Relaxed crystal structures

CaI4 (P-1), relaxed in r2SCAN+rVV10:
{"group": "P-1", "cell": {"a": 6.147, "b": 8.549, "c": 8.623, "alpha": 106.62, "beta": 92.91, "gamma": 111.34}, "sites": [["Ca", "2i", 0.1739, 0.3262, 0.1121], ["I", "2i", 0.2383, 0.0122, 0.8432], ["I", "2i", 0.2551, 0.5327, 0.8573], ["I", "2i", 0.2481, 0.1568, 0.3893], ["I", "2i", 0.2919, 0.6817, 0.4164]]}

CaThI6 (P-31c), relaxed in r2SCAN+rVV10:
{"group": "P-31c", "cell": {"a": 7.684, "c": 13.982}, "sites": [["Ca", "2a", 0, 0, 0.25], ["Th", "2c", "1/3", "2/3", 0.25], ["I", "12i", 0.009, 0.3378, 0.1225]]}

Li2CaI4 (P4122), relaxed in r2SCAN+rVV10:
{"group": "P4_122", "cell": {"a": 8.812, "c": 12.426}, "sites": [["Li", "4a", 0, 0.2297, 0], ["Ca", "4b", 0.5, 0.237, 0], ["Li", "4c", 0.2476, 0.2476, 0.375], ["I", "8d", 0.2422, 0.0007, -0.0092], ["I", "8d", 0.2446, 0.4866, 0.0012]]}

LiCaI3 (P21/m), relaxed in r2SCAN+rVV10:
{"group": "P2_1/m", "cell": {"a": 7.621, "b": 4.547, "c": 10.769, "beta": 92.68}, "sites": [["Li", "2e", 0.1272, 0.25, 0.4122], ["Ca", "2e", 0.4038, 0.25, 0.8313], ["I", "2e", 0.0507, 0.25, 0.6662], ["I", "2e", 0.4629, 0.25, 0.3365], ["I", "2e", 0.7479, 0.25, 0.0023]]}

LiCaI3 (R-3), relaxed in r2SCAN+rVV10:
{"group": "R-3", "cell": {"a": 7.619, "c": 20.964}, "sites": [["Li", "6c", 0, 0, 0.3447], ["Ca", "6c", 0, 0, 0.1586], ["I", "18f", 0.316, -0.0056, 0.253]]}
